Relaxed structures: AlOs on amorphous Al2O3

The learned potential PET-MAD made the oxide and the electrode by melting and quenching. DFT then relaxed the atoms toward forces of 0.1 eV/Å.

A periodic stack of oxide and electrode (Al98O87Os39), relaxed in r2SCAN:
224
Lattice="10.5 0 0 0 10.5 0 0 0 26.7865" pbc="T T T"
O 7.58 8.476 0.048
Al 9.993 3.35 0.453
O 1.888 5.969 0.61
O 6.958 5.824 0.677
Al 0.245 6.373 0.729
O 4.362 1.663 1.248
O 9.128 1.917 1.226
O 1.298 3.214 1.164
O 4.102 4.58 1.204
O 6.556 3.305 1.33
O 9.889 4.924 1.39
O 2.512 9.54 1.405
O 6.721 0.183 1.468
Al 9.958 0.35 1.588
Al 7.398 1.782 1.645
Al 4.948 10.364 1.554
Al 7.321 8.991 1.78
O 0.267 7.755 1.884
Al 4.903 3.182 1.965
Al 2.802 5.5 1.989
O 5.54 8.605 2.052
O 0.882 1.006 2.313
Al 1.838 8.296 2.436
O 8.979 9.621 2.435
Al 6.974 5.925 2.476
O 3.092 7.125 2.746
O 7.864 7.443 2.654
Al 2.415 0.297 2.93
Al 1.354 2.812 2.888
Al 9.587 4.713 3.13
Al 9.483 7.901 3.172
O 4.178 10.479 3.209
O 7.86 4.606 3.286
Al 4.728 7.614 3.281
O 7.387 1.887 3.389
O 2.144 4.572 3.391
O 5.482 6.037 3.423
O 5.216 3.393 3.677
O 10.376 3.274 3.829
O 10.162 6.198 3.756
O 1.583 9.428 3.817
O 2.464 1.85 3.876
Al 7.03 3.418 4.369
Al 7.863 0.926 4.786
Al 4.855 10.221 4.833
O 9.639 0.575 4.851
Al 4.728 4.648 4.856
O 9.902 8.302 4.907
O 4.676 8.437 4.874
Al 0.327 9.754 5.075
O 6.484 0.054 5.219
Al 2.177 5.005 5.187
Al 9.988 2.301 5.308
O 3.618 6.039 5.357
O 8.252 2.588 5.527
Al 9.882 6.579 5.465
Al 2.688 2.012 5.621
O 8.263 6.209 5.638
O 3.27 3.667 5.685
O 6.241 4.397 5.705
O 3.61 0.464 5.922
O 0.979 2.148 6.242
O 0.775 5.578 6.167
Al 4.348 7.38 6.263
O 1.093 10.048 6.594
Al 7.135 5.584 6.751
O 5.732 6.749 7.106
O 3.203 8.238 7.314
Al 2.773 10.015 7.301
Al 0.595 0.89 7.829
Al 0.31 5.401 8.011
Al 9.022 2.971 8.538
Al 8.604 0.346 8.817
Al 5.057 0.791 8.796
Os 8.424 5.4 8.911
Al 6.214 6.986 8.887
Al 2.699 7.534 8.959
Al 6.485 3.849 9.08
Al 8.593 8.089 9.094
Al 2.169 3.112 9.153
Os 2.546 0.732 9.452
Al 4.247 4.877 9.637
Os 0.302 7.121 9.785
Os 6.523 9.388 9.796
Os 0.085 9.666 10.083
Os 6.945 1.702 10.277
Os 0.138 4.127 10.255
Al 0.27 1.607 10.609
Al 4.185 9.644 10.609
Os 4.47 7.097 10.685
Al 4.194 2.041 10.88
Os 8.248 3.58 11.09
Al 1.973 5.76 11.107
Al 9.015 6.08 11.176
Os 2.08 8.342 11.27
Al 8.364 10.218 11.289
Os 6.52 5.496 11.352
Os 6.51 8.265 12.024
Os 2.421 0.387 12.138
Al 1.858 3.266 12.135
Os 3.974 4.665 12.138
Al 10.048 8.275 12.195
Os 5.864 0.282 12.379
Al 5.969 3.121 12.389
Os 10.042 2.951 12.783
Os 10.38 0.374 12.886
Os 4.106 8.639 12.964
Al 7.908 1.595 13.071
Os 8.138 6.863 13.338
Os 3.766 2.257 13.402
Al 10.445 5.486 13.413
Os 5.263 6.407 13.392
Os 2.431 6.617 13.494
Os 7.868 4.273 13.601
Os 8.166 9.628 13.81
Al 1.702 9.21 13.94
Al 4.117 0.058 14.423
Os 1.621 1.318 14.566
Al 3.17 4.454 14.623
Os 10.277 7.817 14.631
Al 5.988 8.729 14.706
Os 5.504 3.569 14.954
Al 0.524 3.569 15.101
Os 9.244 1.751 15.213
Al 6.759 0.877 15.54
Os 6.457 6.054 15.532
Al 3.482 7.916 15.468
Os 1.329 5.868 15.631
Os 9.05 5.724 15.72
Al 10.077 10.025 15.811
Os 8.079 8.112 15.976
Al 7.669 3.603 16.124
Al 4.088 1.9 16.197
Os 2.438 10.315 16.441
Os 5.021 9.771 16.791
Al 4.693 4.673 16.939
Al 0.765 1.697 17.024
Os 1.105 8.262 16.99
Os 5.258 7.304 17.209
Os 9.892 3.821 17.421
Os 2.978 6.335 17.583
Al 8.615 1.666 17.75
Al 1.848 4.076 18.023
Al 0.087 6.142 17.981
Os 9.22 8.307 17.994
Al 7.745 6.154 18.12
Al 7.194 10.025 18.195
Al 3.245 8.676 18.418
O 2.479 3.801 19.707
O 7.383 5.227 19.711
Al 9.056 4.202 19.911
Al 2.899 5.619 19.95
O 3.715 8.829 20.12
O 6.826 10.086 20.166
Al 8.039 8.415 20.445
O 6.317 7.6 20.526
O 8.247 2.61 20.591
Al 5.375 9.123 20.647
O 9.763 8.408 20.712
O 0.047 3.475 20.759
Al 6.05 5.857 20.78
O 1.899 6.866 20.907
O 0.767 1.194 21.04
Al 7.226 1.216 21.003
Al 1.756 2.89 21.045
O 4.329 5.486 20.987
O 9.724 5.634 21.348
Al 0.182 7.124 21.413
Al 9.721 1.954 21.482
Al 3.091 8.107 21.666
O 5.773 1.561 21.792
O 8.636 0.559 21.978
O 2.867 1.777 22.078
Al 1.681 0.472 22.318
O 1.896 4.35 22.309
O 1.931 9.231 22.333
O 4.741 9.343 22.258
Al 0.075 4.438 22.416
O 7.731 8.434 22.394
O 6.47 5.729 22.596
Al 4.449 2.023 22.76
Al 3.38 5.152 22.918
O 10.116 2.776 23.009
O 3.552 7.004 22.975
O 4.618 3.763 23.108
Al 8.437 9.834 23.218
O 0.29 7.314 23.267
Al 6.769 7.318 23.347
Al 6.21 4.291 23.668
O 7.488 3.11 23.795
Al 5.324 9.876 23.813
O 0.862 0.2 23.892
Al 1.019 8.86 23.864
O 9.873 4.946 24.044
O 6.981 10.437 24.052
O 4.516 0.947 24.233
Al 9.569 6.601 24.436
O 5.529 8.148 24.414
O 9.501 9.072 24.43
Al 9.296 3.258 24.509
Al 7.311 1.551 24.686
O 3.221 5.472 24.735
O 7.748 6.795 24.743
Al 3.754 7.239 24.778
O 9.014 1.381 24.92
O 2.417 8.581 25.143
Al 0.158 0.881 25.381
O 5.86 4.627 25.393
O 0.385 2.755 25.712
O 3.59 3.049 25.916
O 6.346 1.959 26.037
Al 4.644 1.527 26.064
O 8.64 3.825 26.148
Al 4.16 4.895 26.119
O 10.022 7.15 26.107
Al 9.185 8.761 26.139
O 1.909 0.831 26.177
Al 6.508 7.094 26.2
O 4.706 6.763 26.274
Al 2.742 9.802 26.449
Al 2.013 2.572 26.469
O 4.457 10.219 26.538
Al 7.017 4.182 26.659
O 10.118 10.155 26.732

A periodic stack of oxide and electrode (Al98O87Os39), relaxed in r2SCAN:
224
Lattice="10.5 0 0 0 10.5 0 0 0 27.641" pbc="T T T"
O 1.537 2.371 0.051
Al 2.948 6.318 0.302
Al 0.465 0.877 0.522
O 6.284 3.741 0.462
Al 5.92 2.036 0.63
O 9.058 5.097 0.605
O 4.136 1.717 0.733
O 3.589 4.557 0.666
O 6.33 6.226 0.664
Al 3.679 10.475 0.845
O 1.855 10.244 0.939
Al 2.953 2.992 1.082
O 1.223 6.332 1.058
Al 1.213 8.294 1.119
Al 7.377 4.934 1.255
Al 5.793 7.881 1.284
O 9.933 8.544 1.302
O 4.088 7.087 1.639
O 5.042 9.726 1.714
Al 10.234 5.762 1.768
O 10.236 1.557 1.976
O 6.318 1.683 2.305
O 8.138 10.123 2.662
O 2.358 2.79 2.752
O 6.752 7.991 2.775
O 1.934 8.135 2.791
Al 6.355 10.421 2.787
O 0.211 4.495 2.916
O 7.52 4.512 2.946
O 9.194 6.705 2.876
Al 0.588 2.772 2.958
Al 8.592 8.433 3.149
Al 3.309 6.941 3.252
Al 9.284 0.814 3.408
Al 6.697 3.035 3.601
O 2.692 5.375 3.841
O 8.004 1.88 4.121
O 4.915 3.31 4.093
Al 8.187 5.892 4.17
Al 1.045 8.632 4.183
O 10.109 9.667 4.211
O 0.059 1.809 4.325
Al 3.09 3.603 4.253
O 5.939 9.874 4.402
Al 0.753 5.28 4.536
O 4.213 7.71 4.637
Al 6.172 7.955 4.58
O 6.411 6.122 4.72
O 8.136 7.859 4.87
O 0.968 7.057 5.039
O 9.502 5.249 5.202
O 2.119 9.531 5.221
O 1.446 3.787 5.291
O 6.926 3.58 5.548
O 3.398 2.105 5.608
Al 7.919 2.025 5.92
Al 0.38 2.488 5.904
Al 5.101 2.775 5.858
Al 2.67 0.567 6.045
Al 3.394 8.491 6.019
Al 5.81 10.205 6.132
Al 10.093 10.161 6.136
Al 6.372 5.16 6.161
O 8.6 0.441 6.319
O 6.156 1.409 6.331
O 6.298 8.498 6.471
O 0.964 0.896 6.574
O 9.354 3.031 6.573
O 4.074 10.056 6.558
O 4.835 4.396 6.711
Al 0.744 7.31 6.804
Al 8.015 7.873 6.815
O 9.964 8.532 6.838
O 7.738 5.971 7.016
Al 9.19 4.79 7.096
O 2.407 7.739 7.31
O 0.194 5.803 7.482
Al 4.578 4.501 8.484
Al 7.99 1.912 9.236
Al 2.785 7.571 9.193
Al 5.903 8.002 9.2
Al 0.244 5.537 9.259
Al 4 1.38 9.86
Al 6.995 5.378 9.936
Al 8.294 8.68 9.868
Os 5.866 3.126 10.045
Os 9.031 3.946 10.046
Al 0.099 1.919 10.082
Os 4.525 6.155 10.227
Al 1.994 10.162 10.429
Os 4.354 9.326 10.531
Al 6.428 0.104 10.579
Os 8.906 0.338 11.068
Al 3.584 3.834 11.051
Os 1.324 6.718 11.125
Al 9.217 6.309 11.247
Al 0.828 4.115 11.319
Os 2.087 1.904 11.599
Os 6.746 7.244 11.605
Al 7.365 2.254 11.783
Al 10.273 8.562 11.905
Os 4.868 1.492 12.216
Al 3.94 7.525 12.301
Os 7.793 4.662 12.483
Al 5.309 5.226 12.529
Os 9.668 2.607 12.59
Al 7.796 9.258 12.63
Os 2.08 9.209 12.707
Al 0.302 0.431 12.948
Al 2.341 5.468 13
Os 5.332 9.682 13.063
Os 10.243 5.126 13.529
Os 3.683 3.47 13.601
Al 2.87 0.838 13.729
Os 8.695 7.121 13.678
Al 6.18 3.14 13.852
Os 7.58 0.933 13.956
Al 1.193 2.968 14.055
Os 6.106 7.52 14.167
Os 0.991 7.36 14.256
Os 4.098 6.148 14.728
Al 3.602 8.866 14.727
Os 8.605 3.464 14.83
Al 9.198 9.255 14.9
Os 4.902 1.15 15.06
Al 9.777 1.261 15.271
Os 1.151 9.931 15.278
Al 7.077 5.434 15.444
Os 1.768 5.137 15.479
Al 6.47 9.753 15.579
Al 4.246 3.835 15.874
Os 9.721 5.959 15.917
Os 2.355 1.63 16.131
Al 6.879 2.103 16.285
Os 0.061 3.364 16.47
Os 7.775 7.781 16.479
Al 5.12 7.465 16.558
Os 2.429 7.571 16.561
Os 10.383 8.23 16.921
Os 4.123 9.956 16.947
Os 4.436 2.021 17.588
Al 8.453 4.497 17.574
Os 0.133 0.951 17.662
Os 3.858 5.554 17.71
Os 2.408 3.537 17.844
Os 5.952 4.276 17.762
Al 0.951 5.808 17.809
Al 1.83 9.762 17.829
Al 8.627 9.851 17.95
Os 8.402 2.05 18.257
Os 6.21 8.787 18.276
Os 6.223 0.732 18.57
Al 3.751 7.984 18.783
Al 6.442 6.414 18.977
Al 0.247 3.174 19.077
Al 6.488 2.822 19.788
Al 10.154 0.844 20.303
O 3.341 8.996 20.305
Al 5.1 9.634 20.414
O 7.052 6.191 20.666
O 0.235 2.574 20.776
O 0.461 9.705 20.838
O 1.574 5.135 21.113
O 4.451 5.564 21.316
O 6.295 3.358 21.45
Al 2.018 9.242 21.469
O 9.105 0.493 21.71
Al 6.024 5.096 21.725
O 9.621 7.291 21.696
Al 0.559 6.307 21.837
Al 3.068 4.911 22.047
Al 7.888 6.999 21.994
Al 9.565 9.271 22.017
O 1.765 7.626 22.229
O 5.156 9.546 22.208
Al 0.694 3.315 22.326
O 7.835 8.688 22.545
O 6.95 1.004 22.74
O 2.444 3.323 22.681
O 2.421 10.367 22.822
O 0.054 4.955 23.05
Al 6.018 2.461 23.072
O 7.095 5.786 23.088
Al 6.681 9.855 23.169
Al 8.639 1.501 23.281
O 10.454 1.988 23.366
O 10.433 9.523 23.546
O 4.884 3.846 23.572
Al 4.12 10.099 23.571
O 4.546 1.358 23.678
O 3.168 5.796 23.735
Al 2.397 7.334 23.844
O 7.589 3.09 23.866
Al 1.032 0.502 23.951
Al 3.415 2.642 24.007
Al 7.34 4.715 24.507
O 3.348 8.638 24.532
Al 10.497 5.51 24.7
O 0.817 7.093 24.711
O 5.796 9.692 24.7
O 8.539 0.564 24.793
O 2.009 1.731 24.857
Al 4.293 5.029 24.932
Al 10.468 8.696 25.096
O 8.843 5.251 25.325
O 3.331 3.641 25.558
O 1.225 9.881 25.61
O 5.987 4.919 25.653
Al 1.761 3.019 26.031
O 0.6 4.378 25.971
Al 2.741 9.128 26.126
O 9.265 8.193 26.165
Al 8.382 1.198 26.369
Al 5.937 9.903 26.434
O 4.001 6.115 26.471
Al 9.436 4.295 26.709
O 4.157 9.93 26.849
O 8.927 2.723 26.85
O 6.634 0.997 26.992
Al 5.266 5.103 27.336
O 9.468 0.185 27.414
O 2.295 7.976 27.354
O 6.903 8.86 27.608
Al 8.808 8.992 27.602

A periodic stack of oxide and electrode (Al98O87Os39), relaxed in r2SCAN:
224
Lattice="10.5 0 0 0 10.5 0 0 0 27.5749" pbc="T T T"
O 10.396 7.329 0.049
Al 6.228 8.987 0.13
O 7.043 3.294 0.327
Al 5.371 3.907 0.307
O 7.814 8.273 0.629
Al 6.358 1.524 0.712
O 0.796 1.629 0.685
Al 1.024 3.395 0.889
Al 2.987 5.3 1.067
O 0.794 9.511 1.076
O 4.972 9.085 1.363
Al 8.323 3.33 1.582
O 1.624 6.379 1.599
Al 0.522 7.8 1.749
O 2.601 3.629 1.752
O 10.034 3.89 1.785
O 7.953 1.595 1.86
Al 1.225 0.464 2.005
O 5.21 1.389 2.113
O 5.124 4.005 2.083
Al 7.953 7.731 2.344
O 6.384 6.873 2.402
O 3.827 6.344 2.479
O 9.524 6.944 2.492
Al 4.865 7.761 2.52
O 2.829 0.843 2.621
Al 3.827 2.613 2.618
O 7.865 4.663 2.647
Al 6.18 5.161 2.904
Al 4.417 0.033 2.966
Al 8.562 0.497 3.078
O 10.358 0.465 3.109
Al 9.674 5.21 3.194
O 7.892 9.33 3.17
Al 2.229 6.439 3.363
O 1.423 8.08 3.428
O 4.601 8.89 3.84
O 0.805 5.473 3.963
O 3.489 2.982 4.358
O 5.986 5.208 4.623
O 4.814 0.711 4.66
O 8.574 1.108 4.765
O 7.951 7.089 4.757
Al 10.396 0.532 4.915
O 9.094 4.56 4.913
O 2.982 5.986 5.018
Al 0.808 8.604 4.984
Al 8.055 8.787 4.954
O 0.521 2.17 5.095
O 9.714 9.318 5.131
Al 7.607 5.517 5.398
Al 5.119 9.62 5.411
Al 2.115 2.8 5.522
O 1.477 10.178 5.464
Al 4.635 2.222 5.696
Al 4.586 5.549 5.735
Al 1.343 5.735 5.697
O 6.824 9.711 5.771
Al 9.991 3.386 5.931
O 0.711 7.312 6.159
O 1.152 4.126 6.331
Al 7.73 1.067 6.368
O 3.055 1.689 6.539
O 6.274 2.106 6.504
O 4.649 3.964 6.528
O 5.022 6.979 6.591
O 3.977 9.437 6.731
Al 2.498 10.49 6.941
O 7.345 4.912 7.017
O 9.049 2.45 7.075
Al 6.091 3.613 7.632
Al 4.003 7.858 7.676
Al 0.256 7.955 7.888
Al 8.518 9.811 8.187
Al 8.369 5.358 8.476
Al 8.951 2.062 8.872
Os 2.245 7.2 9.227
Os 1.733 9.851 9.253
Al 3.117 1.508 9.419
Os 8.695 7.7 9.461
Al 2.673 4.592 9.559
Os 0.121 5.993 9.565
Al 6.496 6.8 9.795
Os 4.901 3.257 10.027
Os 7.315 3.715 10.07
Al 6.54 1.232 10.213
Os 0.236 0.892 10.317
Os 4.24 6.413 10.64
Os 8.555 10.205 10.616
Al 0.051 3.781 10.794
Al 0.124 8.401 11.043
Os 2.982 8.591 11.141
Os 8.458 5.608 11.309
Os 2.3 2.801 11.37
Os 8.589 2.144 11.612
Al 1.63 6.112 11.654
Al 5.421 8.723 11.755
Al 2.249 0.379 11.938
Al 4.64 1.72 11.97
Os 8.027 8.195 12.027
Al 6.094 6.255 12.251
Os 4.055 4.507 12.364
Os 6.886 0.201 12.58
Al 6.633 3.571 12.591
Al 0.388 1.947 12.969
Os 9.28 3.977 13.235
Os 10.147 6.877 13.188
Os 1.679 8.599 13.196
Al 3.732 6.885 13.298
Os 1.349 4.416 13.42
Al 9.827 9.806 13.41
Os 4.198 10.176 13.469
Al 2.875 2.407 13.861
Os 7.765 5.915 13.938
Al 8.28 1.644 14.266
Os 5.475 2.173 14.316
Os 5.781 7.965 14.306
Os 5.348 5.04 14.488
Os 1.536 0.262 14.608
Al 8.389 8.155 14.836
Os 1.643 6.7 14.951
Al 6.476 10.328 15.127
Os 7.568 3.804 15.344
Al 9.97 5.318 15.293
Os 3.268 8.658 15.283
Os 10.466 2.663 15.483
Al 3.888 0.879 15.635
Al 2.117 4.284 15.764
Os 9.304 10.332 15.924
Os 4.008 6.247 16.151
Al 4.772 3.578 16.417
Al 6.97 6.372 16.449
Al 0.828 8.799 16.523
Al 5.176 8.358 16.921
Al 1.009 0.904 17.034
Os 6.04 1.521 17.046
Al 8.565 2.003 17.041
Os 7.589 8.953 17.081
Os 0.983 6.203 17.289
Os 9.004 4.602 17.466
Os 3.158 10.059 17.453
Al 0.704 3.564 17.829
Al 9.27 7.252 17.864
Os 3.026 4.458 18.07
Al 3.624 1.998 18.238
Al 2.795 7.706 18.24
Al 6.642 3.433 18.35
Al 5.126 5.765 18.403
Al 5.516 10.233 18.612
Os 7.465 5.64 18.988
O 3.249 7.667 20.116
O 5.415 10.14 20.438
O 1.988 4.898 20.536
O 9.154 2.992 20.683
Al 2.048 6.568 20.83
Al 7.722 3.831 20.896
O 0.491 7.532 20.967
Al 4.072 9.043 20.97
O 6.145 2.683 21.101
O 1.057 2.116 21.235
O 7.902 5.811 21.283
O 2.556 9.978 21.288
Al 6.307 0.899 21.368
Al 9.821 1.751 21.637
O 3.433 2.567 21.637
Al 1.898 3.598 21.608
Al 9.278 6.962 21.575
Al 0.956 9.181 21.565
O 10.26 10.432 21.565
O 7.978 0.814 21.813
Al 2.364 1.125 21.883
Al 4.878 3.488 22.017
O 8.354 8.321 21.995
O 5.019 5.291 22.137
Al 8.76 9.89 22.428
Al 6.745 5.585 22.631
O 2.509 6.647 22.621
O 4.607 8.439 22.592
O 5.467 0.582 22.902
O 7.441 3.976 22.881
O 9.975 6.308 23.104
Al 4.272 6.704 23.18
O 0.923 8.772 23.294
O 9.947 2.43 23.384
O 1.891 3.804 23.421
O 1.761 0.85 23.526
Al 1.071 7.044 23.584
O 4.835 3.221 23.84
O 6.221 6.678 23.877
Al 4.976 9.655 24.045
Al 8.482 3.137 24.099
O 9.2 10.186 24.111
Al 5.688 1.724 24.258
Al 1.101 2.332 24.368
Al 0.501 10.219 24.374
Al 3.324 3.998 24.507
O 3.854 5.717 24.748
O 6.716 9.407 24.741
O 7.399 1.786 24.812
Al 9.533 5.958 24.815
Al 6.894 7.696 25.1
O 3.927 8.525 25.063
O 4.624 0.655 25.151
O 8.943 4.413 25.178
O 0.744 6.372 25.21
Al 7.998 0.12 25.444
O 2.65 2.732 25.537
O 0.379 1.227 25.563
O 8.558 7.322 25.558
O 1.008 9.265 25.807
Al 4.256 6.729 26.198
Al 2.683 9.025 26.233
Al 3.608 1.456 26.346
O 5.829 7.58 26.558
O 9.208 10.052 26.712
Al 1.193 6.386 26.932
O 2.74 7.345 26.941
O 2.713 0.114 27.011
Al 0.584 0.178 27.01
Al 9.13 8.313 26.991
O 6.647 0.138 27.207
O 4.809 2.356 27.298
O 1.565 4.713 27.354
O 4.388 5.307 27.422

A periodic stack of oxide and electrode (Al98O87Os39), relaxed in r2SCAN:
224
Lattice="10.5 0 0 0 10.5 0 0 0 27.6107" pbc="T T T"
O 4.41 2.93 0.109
Al 3.476 1.432 0.237
O 7.838 9.773 0.258
Al 1.954 5.694 0.353
O 5.519 7.671 0.428
Al 9.146 5.487 0.538
O 4.9 0.15 0.594
Al 5.988 3.369 0.732
Al 4.301 8.992 0.67
O 8.514 3.784 0.783
O 0.316 5.187 0.87
O 6.95 1.917 1.03
Al 9.547 9.75 1.024
Al 6.586 0.214 1.085
O 8.079 6.63 1.15
O 9.648 0.987 1.251
O 2.134 7.257 1.286
O 0.993 9.663 1.393
Al 6.455 6.599 1.625
Al 1.011 1.168 1.652
O 5.635 4.924 1.663
Al 8.629 2.319 1.896
O 2.494 4.676 1.897
O 2.846 1.575 2.076
Al 0.8 4.419 2.422
O 3.85 9.074 2.391
O 0.169 2.754 2.596
Al 4.073 4.901 2.583
O 9.346 8.951 2.626
O 6.598 9.93 2.726
Al 2.84 7.678 2.83
Al 0.538 9.3 3.125
O 4.092 6.521 3.272
O 6.679 7.306 3.275
O 7.849 2.143 3.439
Al 7.773 8.735 3.43
O 0.807 0.458 3.491
Al 3.438 2.159 3.647
Al 4.966 9.887 3.574
O 0.167 5.226 3.739
O 4.256 3.764 3.893
O 4.888 1.12 3.978
O 1.576 8.154 3.968
Al 0.43 1.969 4.252
Al 5.319 7.141 4.456
Al 6.591 1.793 4.578
O 2.022 2.687 4.675
O 4.936 8.748 4.843
O 8.345 9.102 5.056
O 8.253 5.235 5.324
Al 9.929 5.306 5.273
O 9.829 1.534 5.529
O 2.285 5.827 5.502
Al 4.83 4.212 5.593
O 5.552 5.838 5.592
O 6.066 3.03 5.689
Al 1.497 7.359 5.665
Al 2.017 4.162 5.917
O 10.261 6.992 5.861
Al 8.73 0.182 5.977
O 7.175 0.92 6.006
O 0.266 3.968 6.268
Al 9.01 8.082 6.422
Al 7.137 5.675 6.507
O 3.549 3.777 6.736
O 1.854 8.581 6.864
O 9.711 9.604 7.048
Al 10.167 2.468 7.093
O 7.62 7.285 7.172
Al 6.788 2.472 7.323
O 0.843 1.274 7.649
O 6.777 4.43 7.625
O 8.598 2.338 7.843
Al 0.896 9.9 7.775
Al 3.712 3.35 8.572
Al 2.557 7.728 8.552
Al 6.959 7.789 8.82
Al 4.121 0.104 8.874
Al 6.122 4.42 9.28
Al 1.541 1.545 9.372
Os 0.865 6.01 9.443
Al 8.088 1.92 9.642
Os 5.627 1.976 9.603
Os 6.745 10.085 9.829
Os 4.646 8.332 9.926
Os 1.921 9.677 10.011
Os 1.825 3.879 10.094
Al 9.91 3.745 10.508
Os 3.728 5.73 10.648
Os 9.245 6.271 10.681
Os 6.248 6.377 10.694
Al 9.601 0.123 10.837
Al 3.777 2.684 11.103
Os 8.08 8.421 11.136
Os 0.283 8.388 11.275
Os 4.437 0.049 11.371
Os 7.526 3.934 11.394
Al 2.974 7.891 11.755
Os 1.171 6.005 11.874
Al 7.021 10.342 12.283
Os 6.024 2.063 12.358
Al 0.93 2.649 12.408
Al 2.002 10.335 12.394
Al 5.261 4.801 12.606
Os 5.464 8.129 12.56
Os 8.919 1.961 12.719
Os 2.821 4.339 12.912
Os 9.591 4.594 12.949
Os 7.437 6.156 12.919
Al 9.62 7.191 13.248
Os 9.421 9.75 13.286
Os 3.222 1.786 13.383
Os 1.325 8.206 13.737
Al 4.861 10.449 13.813
Os 7.355 3.648 14.088
Al 7.414 8.533 14.161
Al 3.671 7.485 14.265
Os 1.02 0.735 14.453
Al 1.088 5.594 14.517
Os 7.214 0.878 14.603
Al 5.212 2.502 14.779
Os 5.858 6.405 14.778
Os 9.913 2.889 15.046
Al 3.87 4.956 15.143
Os 1.876 3.146 15.228
Al 8.628 5.458 15.327
Al 9.342 0.532 15.657
Al 10.36 8.746 15.672
Os 5.389 9.007 15.665
Al 2.677 9.233 15.817
Os 3.324 1.091 15.899
Al 7.81 2.486 16.444
Al 6.207 4.545 16.365
Os 1.63 7.071 16.531
Al 7.548 9.346 16.749
Al 5.664 0.804 16.9
Al 1.091 0.54 17.008
Os 0.17 4.813 16.963
Al 4.192 7.246 16.999
Os 4.211 3.154 17.15
Os 6.873 6.859 17.253
Os 9.385 6.989 17.266
Al 2.614 5.037 17.434
Os 9.919 2.271 17.873
Os 9.465 10.122 17.999
Al 1.977 2.586 18.161
Al 0.826 8.606 18.299
Os 6.381 2.89 18.386
Al 8.194 4.811 18.498
Al 5.341 5.298 18.684
Al 8.126 8.275 19.111
Al 7.982 1.167 19.268
Al 0.161 6.277 19.321
Al 10.43 3.831 19.676
O 2.72 2.406 19.931
O 9.266 5.196 19.986
O 0.865 7.845 20.02
Al 4.567 2.586 20.104
O 1.275 5.114 20.215
O 8.002 8.27 20.927
O 8.313 0.827 21.145
O 0.084 2.813 21.154
Al 1.772 2.436 21.422
Al 5.03 5.132 21.354
O 6.55 6.041 21.453
Al 1.105 8.417 21.646
Al 2.102 5.494 21.7
Al 8.636 9.699 21.766
O 4.509 1.649 21.881
Al 9.136 2.187 21.879
O 2.786 9.033 21.913
O 3.712 6.212 22.021
Al 3.333 0.255 22.335
Al 7.022 7.578 22.314
O 1.862 1.068 22.415
O 2.253 3.855 22.426
Al 7.402 4.885 22.523
O 1.197 6.841 22.535
O 10.292 9.346 22.47
O 5.867 3.966 22.694
O 8.605 3.645 22.764
O 5.436 8.232 22.846
Al 3.745 7.805 22.853
O 7.549 9.334 23.144
Al 5.288 2.414 23.361
O 9.58 1.534 23.473
O 7.793 6.335 23.504
O 4.198 10.347 23.785
Al 5.919 9.747 23.87
O 6.51 1.19 24.064
Al 9.914 3.308 24.215
Al 2.494 3.727 24.171
O 10.133 5.106 24.329
Al 0.831 6.406 24.259
Al 10.355 9.483 24.295
O 2.323 5.446 24.457
O 3.142 7.96 24.547
Al 8.23 1.176 24.564
O 4.165 3.28 24.668
O 10.119 7.695 24.669
O 1.153 2.758 24.871
Al 8.805 6.416 24.947
O 1.248 10.173 25.107
O 8.927 10.179 25.242
Al 3.538 9.658 25.381
O 8.704 2.664 25.482
Al 3.156 6.481 25.648
O 5.429 9.118 25.556
O 4.963 6.148 25.662
Al 1.64 1.251 25.815
O 7.644 7.584 25.87
O 3.368 0.864 26.077
Al 4.615 4.196 26.236
Al 5.909 7.527 26.198
O 8.793 5.347 26.41
Al 8.534 8.952 26.449
O 1.538 6.869 26.51
Al 8.078 3.773 26.629
O 6.361 3.966 26.682
O 3.192 5.061 26.888
O 3.044 8.953 27.063
O 10.068 8.667 27.297
O 1.566 1.561 27.581
Al 1.382 8.374 27.582
